Relaxed structures from a DFT study of interstitial H in amorphous In-Ga-Zn oxide (In:Ga:Zn = 2:1:2)

They can include metastable forms and reference structures, such as a clean host or a free molecule. Learned potentials proposed many of the starting structures, and made any amorphous part.

A periodic cell (Ga14HIn28O91Zn28, charge +1), relaxed in HSE06:
162
Lattice="12.7405 0 0 0 12.7405 0 0 0 12.7405" pbc="T T T"
O 5.98 7.26 0.084
Ga 8.087 11.637 0.237
Ga 3.263 1.454 0.283
O 2.246 12.599 0.428
O 1.277 9.628 0.536
O 11.892 11.977 0.606
In 1.651 4.814 0.657
O 12.622 3.658 0.803
In 11.043 5.372 0.761
O 9.721 7.187 1.031
Zn 4.257 7.744 0.951
Ga 8.357 2.556 1.097
O 3.046 3.201 1.051
O 0.374 6.483 1.054
O 7.847 0.473 1.234
O 10.113 1.86 1.266
In 7.722 6.448 1.28
In 4.838 4.32 1.417
O 3.415 5.985 1.387
O 9.37 10.857 1.351
O 9.026 4.402 1.616
In 5.876 0.663 1.804
O 6.533 2.727 1.817
In 0.067 10.66 1.948
O 7.569 8.448 2.128
In 10.05 0.032 2.221
O 3.841 1.043 2.24
In 9.582 8.941 2.207
O 6.369 5.407 2.42
O 11.696 8.934 2.478
O 5.439 11.408 2.493
O 4.409 8.527 2.727
O 11.395 5.193 2.835
Zn 2.908 12.249 2.774
In 12.604 3.411 2.885
Zn 12.649 7.083 2.87
O 1.693 4.422 3.116
O 0.965 1.631 3.156
O 1.744 10.84 3.25
H 4.909 11.556 3.299
O 11.543 11.784 3.309
In 2.808 2.574 3.36
Ga 6.669 3.844 3.405
Ga 9.79 4.161 3.357
In 2.958 6.056 3.433
In 6.201 9.345 3.351
O 4.616 3.65 3.541
Zn 2.803 9.189 3.483
O 1.683 7.627 3.656
O 8.296 3.047 3.817
O 8.896 0.071 3.989
O 10.995 2.756 3.999
Zn 12.629 0.37 4.051
O 9.513 9.183 4.358
Zn 11.491 9.235 4.505
O 3.724 12.009 4.642
O 9.471 5.493 4.692
Zn 8.876 11.044 4.671
O 12.134 7.313 4.762
O 6.862 10.7 4.829
O 6.571 7.964 5.056
O 6.062 1.429 5.163
O 6.51 4.377 5.216
In 8.194 1.487 5.266
O 3.765 5.93 5.253
Ga 11.038 6.085 5.489
O 2.887 2.376 5.563
Zn 1.076 7.996 5.613
In 1.996 11.145 5.553
In 5.551 12.198 5.617
In 4.85 3.064 5.683
O 2.874 9.239 5.658
O 0.127 9.884 5.689
O 0.481 12.661 5.791
Zn 11.14 2.893 5.895
In 5.724 6.213 5.901
In 8.538 7.936 5.867
Zn 8.327 4.55 5.98
O 11.867 4.708 6.307
O 9.932 11.328 6.363
O 9.24 2.86 6.516
Zn 6.127 9.294 6.537
O 10.275 7.264 6.7
Zn 2.847 5.38 6.839
In 1.608 1.354 6.875
O 7.665 6.18 6.944
O 7.485 0.052 7.044
In 11.869 11.135 7.049
O 5.269 10.843 7.128
O 12.454 2.349 7.213
O 4.708 4.515 7.246
O 1.919 7.179 7.309
O 4.969 7.675 7.338
Ga 3.231 8.475 7.29
O 7.945 9.394 7.329
Ga 8.471 11.211 7.435
O 2.274 11.934 7.538
Ga 12.727 4.236 7.865
O 6.91 2.776 8.096
O 1.777 4.543 8.147
O 4.685 0.682 8.219
Ga 6.472 0.982 8.358
Zn 8.858 2.889 8.452
In 11.156 7.709 8.462
O 11.977 9.526 8.474
In 3.993 11.357 8.596
Ga 5.706 4.048 8.693
O 12.13 12.33 8.674
Zn 8.27 6.114 8.793
O 12.272 6.034 8.885
O 3.276 9.407 8.851
O 1.717 1.483 8.966
Ga 5.267 7.241 9.111
In 11.705 1.506 9.171
O 8.699 11.133 9.221
Zn 1.26 12.29 9.213
O 9.645 1.363 9.32
O 6.322 5.678 9.445
O 12.238 3.512 9.538
O 9.142 4.505 9.512
In 1.603 6.236 9.482
O 9.337 7.604 9.502
Zn 8.109 9.258 9.535
Zn 3.574 1.518 9.624
O 3.703 6.677 9.896
O 6.224 8.567 9.896
O 4.86 3.063 9.955
O 6.94 0.526 10.098
Ga 8.741 12.729 10.126
Zn 0.012 9.79 10.171
Zn 11.351 5.025 10.381
Zn 1.085 2.829 10.621
O 1.209 8.045 10.605
Zn 3.149 8.464 10.553
O 3.916 11.81 10.621
O 1.083 11.26 10.819
Zn 3.575 4.052 11.126
O 1.791 4.805 11.221
O 12.434 1.469 11.255
O 2.776 2.133 11.344
Ga 8.806 4.255 11.333
Zn 5.591 12.425 11.292
Zn 6.22 5.888 11.458
Zn 6.013 2.599 11.587
In 9.678 7.729 11.639
O 8.326 9.263 11.627
O 11.366 9.267 11.622
O 11.4 6.524 11.675
O 9.336 12.218 11.748
O 10.518 4.011 11.907
O 8.163 5.904 11.886
In 6.253 9.129 11.928
O 7.87 2.854 12.018
O 5.217 4.399 12.148
In 2.694 10.813 12.147
O 4.01 9.134 12.177
Zn 0.471 12.709 12.163
Zn 10.684 10.923 12.264
In 0.177 8.021 12.438
O 6.423 11.129 12.472
O 5.106 1.141 12.57
Zn 11.365 2.353 12.605

A periodic cell (Ga14HIn28O91Zn28, charge +1), relaxed in r2SCAN:
162
Lattice="12.7405 0 0 0 12.7405 0 0 0 12.7405" pbc="T T T"
O 5.978 7.222 0.087
Ga 8.089 11.648 0.247
Ga 3.273 1.408 0.281
O 2.204 12.607 0.338
In 1.659 4.803 0.634
O 1.339 9.605 0.577
O 11.878 11.992 0.658
O 12.63 3.651 0.822
In 11.039 5.364 0.777
Zn 4.253 7.725 0.931
O 9.724 7.168 1.042
Ga 8.34 2.518 1.112
O 3.048 3.179 1.076
O 0.381 6.463 1.079
O 7.847 0.489 1.245
O 10.126 1.871 1.278
In 7.708 6.435 1.305
In 4.86 4.293 1.405
O 3.42 5.964 1.372
O 9.382 10.867 1.353
O 8.999 4.393 1.623
O 6.487 2.719 1.817
In 5.878 0.601 1.861
In 0.173 10.683 1.978
O 7.559 8.495 2.073
In 10.139 0.016 2.21
O 3.814 0.973 2.184
In 9.604 8.941 2.193
O 11.745 8.935 2.447
O 6.34 5.395 2.47
O 4.444 8.524 2.685
In 12.598 3.435 2.929
O 11.373 5.186 2.865
Zn 12.666 7.09 2.874
O 5.327 11.561 2.97
Zn 3.342 12.044 3.01
O 0.931 1.663 3.244
In 2.815 2.502 3.245
O 1.717 4.388 3.198
In 6.207 9.436 3.325
O 1.876 10.82 3.288
Ga 6.673 3.802 3.417
Ga 9.764 4.12 3.365
In 2.987 6.025 3.432
O 11.599 11.715 3.358
Zn 2.842 9.132 3.481
O 4.587 3.582 3.622
O 1.699 7.599 3.68
O 8.291 2.967 3.784
O 8.962 0.052 3.972
O 10.974 2.719 4.011
Zn 12.618 0.373 4.077
O 9.563 9.155 4.341
Zn 11.528 9.251 4.478
Zn 8.969 11.028 4.646
O 9.448 5.462 4.692
O 12.134 7.303 4.75
O 7.008 10.647 4.883
O 6.586 7.975 5.017
O 3.386 12.529 4.963
O 6.065 1.388 5.113
O 6.551 4.363 5.221
In 5.447 12.105 5.21
In 8.217 1.428 5.29
O 3.784 5.971 5.267
Ga 11.037 6.056 5.454
In 1.918 11.123 5.549
Zn 1.077 7.965 5.621
O 2.939 9.274 5.617
O 2.748 2.528 5.723
In 4.937 3.022 5.723
O 0.14 9.826 5.716
O 0.337 12.609 5.844
Zn 11.16 2.856 5.898
H 2.299 3.376 5.874
In 5.761 6.227 5.867
In 8.547 7.946 5.855
Zn 8.349 4.54 6.03
O 11.906 4.685 6.266
O 9.947 11.28 6.363
O 9.262 2.853 6.52
Zn 6.151 9.345 6.49
O 10.271 7.217 6.692
Zn 2.912 5.504 6.895
O 7.671 6.178 6.949
O 5.183 10.891 6.911
In 1.543 1.169 6.972
O 7.572 0.089 7.055
In 11.866 11.12 7.089
O 12.469 2.337 7.229
O 4.694 4.493 7.238
O 1.944 7.242 7.32
O 5 7.681 7.325
Ga 3.284 8.527 7.258
O 7.934 9.379 7.359
Ga 8.466 11.206 7.416
O 2.157 11.853 7.608
Ga 12.736 4.239 7.859
O 6.883 2.765 8.021
O 1.8 4.557 8.095
O 4.647 0.722 8.197
Ga 6.455 0.953 8.298
Zn 8.828 2.878 8.439
In 11.147 7.687 8.452
O 11.976 9.506 8.492
In 4.017 11.398 8.499
Ga 5.706 4.035 8.691
O 12.109 12.321 8.738
Zn 8.267 6.11 8.796
O 3.361 9.428 8.841
O 12.283 6.015 8.874
O 1.713 1.435 9.043
Ga 5.284 7.254 9.105
In 11.679 1.511 9.199
O 8.712 11.124 9.213
Zn 1.238 12.246 9.322
O 9.618 1.388 9.354
O 6.324 5.669 9.435
O 12.27 3.516 9.549
O 9.122 4.487 9.503
In 1.608 6.245 9.492
O 9.331 7.596 9.51
Zn 8.113 9.258 9.53
Zn 3.592 1.443 9.7
O 3.713 6.68 9.886
O 6.251 8.557 9.921
O 4.873 3.04 9.956
O 6.912 0.502 10.065
Ga 8.724 12.722 10.117
Zn 12.727 9.758 10.191
Zn 11.387 5.02 10.404
Zn 3.168 8.486 10.532
Zn 1.099 2.802 10.624
O 1.227 8.058 10.621
O 3.902 11.863 10.562
O 1.036 11.204 10.885
Zn 3.592 4.061 11.093
O 1.802 4.805 11.202
O 12.422 1.474 11.274
Ga 8.805 4.235 11.329
Zn 5.59 12.403 11.288
O 2.796 2.164 11.366
Zn 6.233 5.878 11.44
Zn 6.019 2.568 11.581
In 9.677 7.721 11.646
O 8.343 9.297 11.64
O 11.426 6.524 11.678
O 11.36 9.267 11.658
O 9.335 12.227 11.75
O 10.524 4.006 11.904
O 8.173 5.897 11.885
O 7.872 2.83 12.024
In 6.279 9.12 11.97
O 5.227 4.388 12.13
In 2.715 10.813 12.142
O 4.037 9.131 12.165
Zn 0.445 12.716 12.181
Zn 10.686 10.928 12.284
In 0.189 8.03 12.476
O 5.123 1.112 12.573
Zn 11.367 2.354 12.623
O 6.387 11.142 12.56

A periodic cell (Ga14HIn28O91Zn28, charge +1), relaxed in HSE06:
162
Lattice="12.7405 0 0 0 12.7405 0 0 0 12.7405" pbc="T T T"
O 5.978 7.244 0.083
Ga 3.275 1.403 0.266
Ga 8.08 11.647 0.258
O 2.216 12.602 0.31
In 1.659 4.814 0.637
O 1.321 9.607 0.558
O 11.887 11.957 0.645
O 12.637 3.661 0.828
In 11.032 5.367 0.778
Zn 4.256 7.737 0.943
O 9.706 7.171 1.048
Ga 8.35 2.509 1.11
O 3.05 3.191 1.06
O 0.396 6.474 1.066
O 7.832 0.479 1.252
O 10.121 1.831 1.272
In 7.694 6.466 1.296
In 4.856 4.298 1.413
O 3.426 5.965 1.401
O 9.368 10.859 1.366
O 9.014 4.362 1.635
In 5.867 0.614 1.85
O 6.501 2.711 1.829
In 0.168 10.669 1.974
O 7.566 8.491 2.107
In 10.126 0 2.22
O 3.803 0.978 2.164
In 9.601 8.937 2.207
O 6.356 5.386 2.44
O 11.733 8.937 2.46
O 4.451 8.582 2.674
O 11.383 5.202 2.843
In 12.6 3.45 2.921
Zn 12.66 7.088 2.873
O 5.342 11.595 2.963
Zn 3.348 12.041 2.998
O 0.933 1.689 3.248
In 2.809 2.507 3.208
O 1.715 4.385 3.193
In 6.212 9.448 3.324
O 1.868 10.819 3.276
O 11.611 11.74 3.328
Ga 6.695 3.812 3.402
Ga 9.777 4.125 3.369
In 2.966 6.012 3.445
Zn 2.837 9.128 3.493
O 4.58 3.563 3.601
O 1.703 7.588 3.682
O 8.294 2.988 3.828
O 8.978 0.065 3.994
O 10.993 2.759 4.017
Zn 12.64 0.374 4.07
O 9.555 9.155 4.346
Zn 11.521 9.229 4.492
O 9.469 5.46 4.694
Zn 8.959 11.034 4.663
O 12.141 7.293 4.761
O 6.992 10.657 4.868
O 3.391 12.503 4.944
O 6.591 7.985 5.026
O 6.062 1.391 5.167
O 6.529 4.386 5.197
In 5.437 12.113 5.199
In 8.207 1.428 5.301
O 3.801 5.936 5.254
Ga 11.034 6.067 5.476
In 1.92 11.129 5.545
Zn 1.078 7.974 5.623
O 2.926 9.281 5.621
O 2.75 2.514 5.738
In 4.925 3.043 5.69
O 0.137 9.838 5.717
O 0.351 12.61 5.837
Zn 11.142 2.881 5.914
H 2.288 3.353 5.857
In 5.766 6.242 5.856
In 8.541 7.96 5.867
Zn 8.337 4.533 5.997
O 11.883 4.701 6.307
O 9.956 11.262 6.373
O 9.248 2.849 6.529
Zn 6.152 9.366 6.487
O 10.269 7.246 6.69
Zn 2.934 5.51 6.913
O 7.672 6.177 6.939
O 5.178 10.908 6.9
In 1.522 1.17 6.977
O 7.598 0.091 7.072
In 11.869 11.113 7.088
O 12.469 2.345 7.235
O 4.702 4.473 7.232
O 1.952 7.24 7.307
O 4.991 7.674 7.314
Ga 3.28 8.527 7.254
O 7.93 9.391 7.354
Ga 8.483 11.21 7.431
O 2.173 11.868 7.594
Ga 12.739 4.238 7.874
O 6.895 2.761 8.057
O 1.793 4.577 8.109
O 4.667 0.71 8.22
Ga 6.467 0.949 8.302
Zn 8.836 2.865 8.457
In 11.142 7.686 8.453
O 11.963 9.502 8.491
In 4.019 11.402 8.491
Ga 5.708 4.03 8.688
O 12.13 12.341 8.7
Zn 8.266 6.095 8.792
O 3.365 9.435 8.824
O 12.281 6.029 8.894
O 1.718 1.439 9.034
Ga 5.28 7.249 9.089
In 11.686 1.509 9.206
O 8.732 11.114 9.22
Zn 1.247 12.245 9.308
O 9.636 1.373 9.366
O 6.315 5.669 9.433
O 9.122 4.483 9.523
In 1.603 6.239 9.505
O 9.338 7.582 9.511
Zn 8.118 9.248 9.535
O 12.265 3.514 9.552
Zn 3.595 1.476 9.674
O 3.704 6.686 9.861
O 6.24 8.552 9.907
O 4.878 3.055 9.963
O 6.924 0.481 10.061
Ga 8.729 12.71 10.122
Zn 12.723 9.745 10.191
Zn 11.372 5.018 10.406
Zn 3.165 8.487 10.512
Zn 1.098 2.796 10.629
O 1.224 8.045 10.621
O 3.911 11.821 10.555
O 1.041 11.196 10.864
Zn 3.594 4.056 11.112
O 1.808 4.814 11.217
O 12.423 1.469 11.275
Ga 8.805 4.237 11.347
Zn 5.587 12.394 11.281
O 2.801 2.167 11.359
Zn 6.231 5.881 11.446
Zn 6.017 2.576 11.593
In 9.676 7.713 11.649
O 8.328 9.256 11.632
O 11.41 6.517 11.697
O 11.357 9.248 11.658
O 9.32 12.2 11.754
O 10.521 4.008 11.92
O 8.165 5.89 11.902
In 6.261 9.123 11.939
O 7.872 2.833 12.033
O 5.227 4.394 12.148
In 2.705 10.808 12.127
O 4.023 9.133 12.153
Zn 0.442 12.695 12.173
Zn 10.674 10.909 12.293
In 0.19 8.026 12.467
O 6.396 11.123 12.542
O 5.123 1.109 12.567
Zn 11.371 2.358 12.632

A periodic cell (Ga14HIn28O91Zn28, charge -1), relaxed in r2SCAN:
162
Lattice="12.7405 0 0 0 12.7405 0 0 0 12.7405" pbc="T T T"
O 5.984 7.278 0.121
Ga 3.231 1.453 0.312
Ga 8.072 11.721 0.288
O 2.211 12.586 0.446
O 1.343 9.613 0.536
O 3.14 3.315 0.747
In 1.647 4.818 0.687
O 11.898 11.99 0.664
O 12.6 3.642 0.841
In 11.052 5.377 0.796
Zn 4.223 7.772 0.925
O 0.346 6.473 1.055
O 9.748 7.192 1.06
Ga 8.335 2.547 1.178
O 7.808 0.53 1.292
O 10.123 1.869 1.291
In 7.735 6.451 1.343
In 4.889 4.369 1.369
O 3.424 6.032 1.363
O 9.376 10.9 1.371
O 9.042 4.408 1.633
In 5.817 0.698 1.889
O 6.489 2.756 1.886
In 0.197 10.664 1.974
O 7.593 8.513 2.088
In 10.191 0.027 2.229
O 3.732 1.159 2.23
In 9.633 8.966 2.214
O 6.398 5.435 2.525
O 11.767 8.931 2.477
O 4.44 8.629 2.645
In 12.586 3.403 2.94
O 11.395 5.213 2.898
Zn 12.703 7.04 2.897
O 5.241 11.643 2.887
Zn 3.223 12.126 2.892
O 1.725 4.328 3.04
In 6.211 9.395 3.337
O 1.887 10.776 3.285
O 0.936 1.683 3.403
O 4.475 3.878 3.433
Ga 9.741 4.179 3.391
O 11.634 11.712 3.366
Ga 6.504 3.815 3.535
In 3.096 5.851 3.467
Zn 2.797 9.043 3.497
In 2.859 2.496 3.635
O 1.754 7.441 3.651
O 8.227 3.094 3.87
O 9.024 0.078 3.991
O 10.918 2.771 4.013
Zn 12.689 0.298 4.151
O 9.572 9.162 4.363
Zn 11.547 9.237 4.511
O 9.412 5.529 4.71
Zn 8.975 11.043 4.662
O 12.16 7.297 4.781
O 7.01 10.685 4.793
O 3.288 12.635 4.848
O 6.049 1.393 4.99
O 6.553 7.937 5.036
In 5.372 12.131 5.038
In 8.19 1.446 5.262
O 6.379 4.222 5.37
O 3.724 6.061 5.371
Ga 11.012 6.089 5.483
Zn 1.114 7.892 5.631
O 2.787 9.139 5.621
In 2.015 11.11 5.603
O 0.144 9.845 5.73
O 2.909 2.661 5.779
Zn 11.128 2.858 5.902
In 8.507 7.938 5.863
O 0.42 12.6 5.926
Zn 8.273 4.502 5.973
In 5.703 6.155 5.978
In 4.971 2.699 6.295
O 11.834 4.7 6.304
Zn 6.114 9.39 6.439
O 9.95 11.297 6.385
O 9.229 2.852 6.527
O 4.822 10.747 6.489
O 10.262 7.283 6.7
Zn 2.858 5.219 6.835
In 1.688 1.304 6.861
O 7.668 6.157 6.949
O 7.572 0.122 7.048
In 11.886 11.119 7.088
O 12.461 2.327 7.192
Ga 3.269 8.446 7.267
O 7.871 9.444 7.338
O 4.698 4.541 7.423
O 1.941 7.159 7.387
O 5.029 7.709 7.361
Ga 8.47 11.253 7.44
O 2.351 11.923 7.599
O 4.661 1.088 7.871
Ga 12.712 4.21 7.858
O 6.845 2.761 8.081
O 1.76 4.495 8.166
Ga 6.437 0.867 8.368
Zn 8.806 2.863 8.448
In 4.223 11.356 8.414
In 11.161 7.675 8.477
O 11.953 9.507 8.51
Zn 8.263 6.105 8.799
O 3.379 9.453 8.802
H 5.983 11.652 8.799
O 12.152 12.251 8.779
Ga 5.695 4.033 8.863
O 12.281 6.004 8.893
O 1.681 1.464 8.961
Ga 5.281 7.265 9.135
In 11.741 1.464 9.152
O 8.71 11.173 9.241
Zn 1.34 12.241 9.236
O 9.661 1.378 9.325
O 12.215 3.491 9.536
O 9.067 4.473 9.526
O 6.343 5.695 9.494
In 1.652 6.222 9.479
O 9.314 7.613 9.501
Zn 8.105 9.293 9.533
Zn 3.552 1.389 9.649
O 3.725 6.737 9.946
O 6.275 8.556 9.942
O 4.838 2.958 10.052
Ga 8.733 0.035 10.153
O 6.947 0.69 10.18
Zn 12.712 9.83 10.192
Zn 11.419 5.02 10.423
Zn 3.141 8.542 10.503
O 3.847 12.048 10.474
Zn 1.084 2.828 10.589
O 1.216 8.074 10.591
O 1.065 11.259 10.861
O 1.785 4.779 11.209
O 12.401 1.47 11.272
O 2.685 2.001 11.332
Zn 3.557 3.898 11.32
Zn 5.558 12.436 11.265
Ga 8.802 4.257 11.359
Zn 6.248 5.947 11.474
Zn 6.07 2.522 11.601
In 9.673 7.731 11.649
O 8.361 9.315 11.641
O 11.415 6.547 11.668
O 11.36 9.298 11.662
O 9.332 12.268 11.786
O 10.53 4.032 11.91
O 8.197 5.931 11.922
In 6.293 9.154 11.973
O 7.903 2.849 12.088
O 5.337 4.4 12.112
O 4.047 9.207 12.127
In 2.725 10.87 12.114
Zn 0.465 12.738 12.177
Zn 10.667 10.946 12.302
In 0.195 8.034 12.442
O 6.406 11.181 12.506
O 5.088 1.11 12.61
Zn 11.35 2.363 12.611

A periodic cell (Ga14HIn28O91Zn28, charge -1), relaxed in HSE06:
162
Lattice="12.7405 0 0 0 12.7405 0 0 0 12.7405" pbc="T T T"
O 5.987 7.303 0.115
Ga 3.225 1.46 0.306
Ga 8.059 11.721 0.295
O 2.217 12.587 0.423
O 1.322 9.617 0.518
O 11.899 11.959 0.647
O 3.135 3.333 0.738
In 1.647 4.829 0.684
O 12.606 3.653 0.846
In 11.058 5.383 0.792
Zn 4.235 7.781 0.935
O 0.357 6.483 1.04
O 9.743 7.19 1.059
Ga 8.337 2.536 1.175
O 7.789 0.523 1.292
O 10.114 1.836 1.288
In 7.738 6.45 1.336
In 4.876 4.377 1.378
O 3.427 6.04 1.383
O 9.357 10.889 1.381
O 9.049 4.386 1.642
In 5.801 0.716 1.878
O 6.501 2.747 1.902
In 0.188 10.656 1.968
O 7.612 8.472 2.125
In 10.174 0.011 2.235
O 3.71 1.18 2.218
In 9.634 8.954 2.223
O 6.407 5.425 2.501
O 11.757 8.936 2.488
O 4.448 8.663 2.646
In 12.589 3.42 2.934
O 11.403 5.228 2.875
Zn 12.705 7.04 2.896
O 5.24 11.692 2.872
Zn 3.225 12.13 2.881
O 1.723 4.338 3.042
O 1.873 10.777 3.264
O 11.645 11.743 3.336
O 0.931 1.71 3.402
O 4.472 3.875 3.42
Ga 9.748 4.186 3.392
In 6.231 9.333 3.36
Ga 6.504 3.821 3.53
In 3.082 5.851 3.473
Zn 2.797 9.054 3.503
In 2.849 2.509 3.622
O 1.759 7.445 3.655
O 8.224 3.12 3.914
O 9.029 0.085 4.006
O 10.934 2.807 4.016
Zn 12.707 0.306 4.146
O 9.566 9.155 4.366
Zn 11.542 9.216 4.521
O 9.433 5.527 4.713
Zn 8.961 11.042 4.672
O 12.167 7.288 4.791
O 6.996 10.669 4.759
O 3.291 12.598 4.832
O 6.055 1.373 5.03
In 5.364 12.118 5.01
O 6.565 7.92 5.053
In 8.184 1.445 5.268
O 6.354 4.222 5.364
O 3.744 6.051 5.357
Ga 11.015 6.093 5.5
Zn 1.118 7.906 5.63
O 2.784 9.159 5.627
In 2.012 11.118 5.603
O 0.138 9.858 5.732
O 2.91 2.611 5.76
Zn 11.118 2.877 5.913
Zn 8.264 4.483 5.94
In 8.51 7.938 5.877
O 0.431 12.602 5.922
In 5.71 6.147 5.983
In 4.952 2.689 6.287
O 11.823 4.709 6.335
Zn 6.121 9.391 6.444
O 9.952 11.285 6.391
O 9.224 2.838 6.534
O 4.843 10.756 6.482
O 10.264 7.296 6.702
In 1.675 1.303 6.866
Zn 2.873 5.272 6.863
O 7.673 6.146 6.943
O 7.596 0.125 7.07
In 11.883 11.117 7.087
O 12.465 2.332 7.197
Ga 3.272 8.457 7.264
O 7.878 9.448 7.327
O 4.696 4.521 7.419
O 1.954 7.166 7.379
O 5.023 7.699 7.355
Ga 8.48 11.254 7.452
O 2.373 11.933 7.587
O 4.689 1.113 7.872
Ga 12.718 4.205 7.866
O 6.872 2.781 8.109
O 1.753 4.522 8.171
Ga 6.457 0.898 8.36
In 4.234 11.357 8.403
Zn 8.828 2.859 8.464
In 11.154 7.677 8.479
O 11.94 9.505 8.506
O 12.171 12.267 8.749
Zn 8.261 6.088 8.798
O 3.388 9.46 8.791
H 5.977 11.604 8.819
Ga 5.692 4.029 8.861
O 12.277 6.021 8.907
O 1.692 1.468 8.953
Ga 5.275 7.259 9.126
In 11.749 1.462 9.159
O 8.725 11.161 9.244
Zn 1.355 12.242 9.223
O 9.679 1.365 9.338
O 12.213 3.49 9.535
O 9.087 4.476 9.549
O 6.333 5.693 9.494
In 1.639 6.221 9.493
O 9.32 7.6 9.503
Zn 8.111 9.284 9.539
Zn 3.559 1.389 9.654
O 3.713 6.742 9.924
O 6.268 8.546 9.931
O 4.845 2.969 10.062
Ga 8.735 0.024 10.152
O 6.954 0.67 10.161
Zn 12.707 9.819 10.19
Zn 11.389 5.017 10.411
Zn 3.135 8.542 10.488
O 3.838 12.064 10.462
Zn 1.081 2.83 10.595
O 1.211 8.065 10.592
O 1.07 11.25 10.842
O 1.787 4.792 11.217
O 12.401 1.469 11.273
O 2.686 2.016 11.334
Zn 3.556 3.898 11.329
Zn 5.556 12.434 11.253
Ga 8.805 4.257 11.38
Zn 6.245 5.949 11.481
Zn 6.06 2.537 11.619
O 8.349 9.279 11.637
O 11.402 6.541 11.677
In 9.671 7.722 11.651
O 11.355 9.282 11.658
O 9.312 12.243 11.785
O 10.529 4.035 11.928
O 8.189 5.923 11.937
In 6.279 9.158 11.942
O 7.898 2.853 12.094
O 5.332 4.411 12.133
O 4.032 9.224 12.112
In 2.712 10.874 12.106
Zn 0.457 12.72 12.166
Zn 10.649 10.928 12.309
In 0.191 8.033 12.432
O 6.411 11.166 12.48
O 5.083 1.113 12.608
Zn 11.353 2.367 12.622

A periodic cell (Ga14HIn28O91Zn28, charge -1), relaxed in r2SCAN:
162
Lattice="12.7405 0 0 0 12.7405 0 0 0 12.7405" pbc="T T T"
O 5.098 0.997 0.019
O 5.989 7.219 0.048
Ga 8.084 11.694 0.283
Ga 3.257 1.403 0.359
O 2.195 12.588 0.413
O 1.343 9.599 0.564
In 1.632 4.783 0.687
O 11.889 11.976 0.672
In 11.03 5.363 0.801
O 12.581 3.654 0.859
Zn 4.265 7.723 0.919
O 9.724 7.182 1.036
O 3.026 3.175 1.101
O 0.367 6.47 1.086
Ga 8.364 2.51 1.214
O 7.845 0.5 1.32
O 10.16 1.859 1.306
O 3.433 5.966 1.344
In 7.708 6.458 1.274
In 4.837 4.267 1.383
O 9.387 10.872 1.365
O 9.036 4.419 1.628
O 6.455 2.727 1.821
In 5.859 0.611 1.984
In 0.207 10.672 1.988
O 7.565 8.501 2.082
In 10.195 0 2.217
In 9.613 8.944 2.198
O 3.776 1.027 2.324
O 6.349 5.405 2.408
O 11.751 8.941 2.464
O 4.456 8.525 2.678
O 11.371 5.214 2.904
Zn 12.687 7.098 2.88
In 12.569 3.433 2.958
O 5.314 11.543 3.007
O 1.678 4.428 3.123
Zn 3.321 12.061 3.056
O 0.889 1.67 3.271
In 6.208 9.44 3.334
O 1.88 10.805 3.316
In 2.78 2.539 3.428
Ga 6.663 3.834 3.392
Ga 9.756 4.157 3.385
In 3.018 6.006 3.414
O 11.637 11.7 3.378
Zn 2.869 9.125 3.522
O 4.567 3.723 3.584
O 8.293 2.94 3.676
O 1.717 7.593 3.664
O 9.015 0.053 3.975
Zn 12.65 0.345 4.136
O 10.936 2.76 4.052
O 9.572 9.149 4.339
Zn 11.541 9.257 4.5
Zn 8.983 11.026 4.638
O 9.412 5.496 4.699
O 12.155 7.3 4.758
O 7.032 10.645 4.884
O 6.078 1.376 5.021
O 6.574 7.974 5.025
O 3.415 12.455 5.009
In 8.208 1.436 5.243
O 6.593 4.338 5.185
O 3.743 6.124 5.266
In 5.466 12.091 5.258
Ga 11.016 6.086 5.449
Zn 1.108 7.939 5.62
O 2.956 9.266 5.633
In 1.93 11.116 5.621
O 2.845 2.565 5.653
In 4.902 2.998 5.688
O 0.15 9.831 5.739
Zn 11.112 2.844 5.938
In 5.747 6.207 5.862
In 8.531 7.955 5.857
O 0.386 12.646 5.906
Zn 8.344 4.561 6.062
O 11.767 4.694 6.327
O 9.984 11.278 6.332
O 9.184 2.843 6.533
Zn 6.128 9.323 6.536
O 10.288 7.29 6.669
Zn 2.886 5.306 6.778
In 1.682 1.313 6.903
O 7.588 0.088 7.044
O 7.682 6.193 6.958
O 5.239 10.909 6.977
O 4.808 4.613 7.077
In 11.885 11.136 7.122
O 12.452 2.335 7.226
O 1.942 7.202 7.311
O 5.026 7.697 7.34
Ga 3.283 8.469 7.261
O 7.931 9.394 7.354
Ga 8.507 11.209 7.401
O 2.189 11.891 7.633
Ga 12.697 4.234 7.855
O 1.734 4.58 8.054
O 4.641 0.717 8.199
O 6.774 2.74 8.183
Ga 6.45 0.885 8.354
Zn 8.744 2.819 8.47
In 11.16 7.686 8.454
O 12.016 9.493 8.492
In 4.022 11.402 8.549
Ga 5.555 4.07 8.681
Zn 8.244 6.066 8.82
O 3.338 9.424 8.817
O 12.098 12.294 8.803
O 12.277 6.02 8.903
O 1.718 1.474 9.018
Ga 5.284 7.263 9.122
O 9.02 11.013 9.145
In 11.697 1.51 9.183
O 9.621 1.343 9.346
Zn 1.264 12.309 9.313
O 4.013 3.606 9.411
O 6.302 5.666 9.441
In 1.648 6.233 9.446
O 9.049 4.425 9.515
O 9.338 7.556 9.499
Zn 8.152 9.248 9.505
Zn 3.651 1.687 9.627
O 12.269 3.506 9.555
O 6.99 0.064 9.93
O 3.714 6.735 9.924
O 6.27 8.583 9.893
Ga 8.829 12.585 10.07
Zn 0.012 9.793 10.19
H 5.47 1.891 10.366
Zn 11.485 5.016 10.465
Zn 3.152 8.529 10.529
Zn 1.138 2.786 10.615
O 1.222 8.061 10.599
O 3.98 11.709 10.629
O 1.067 11.239 10.882
Zn 3.518 4.113 11.152
O 12.433 1.472 11.283
Ga 8.805 4.194 11.346
O 1.696 4.831 11.254
Zn 5.603 12.463 11.312
O 2.818 2.133 11.411
Zn 6.224 5.829 11.44
In 9.685 7.709 11.631
O 8.353 9.274 11.608
Zn 6.059 2.46 11.722
O 11.428 6.525 11.704
O 11.373 9.264 11.652
O 9.347 12.211 11.769
O 10.535 4.007 11.902
O 8.173 5.87 11.882
In 6.276 9.141 11.937
O 7.908 2.807 12.125
O 5.234 4.286 12.075
O 4.041 9.111 12.183
In 2.739 10.823 12.162
Zn 0.461 12.716 12.192
Zn 10.687 10.906 12.306
In 0.208 8.014 12.453
Zn 11.37 2.353 12.623
O 6.415 11.133 12.582
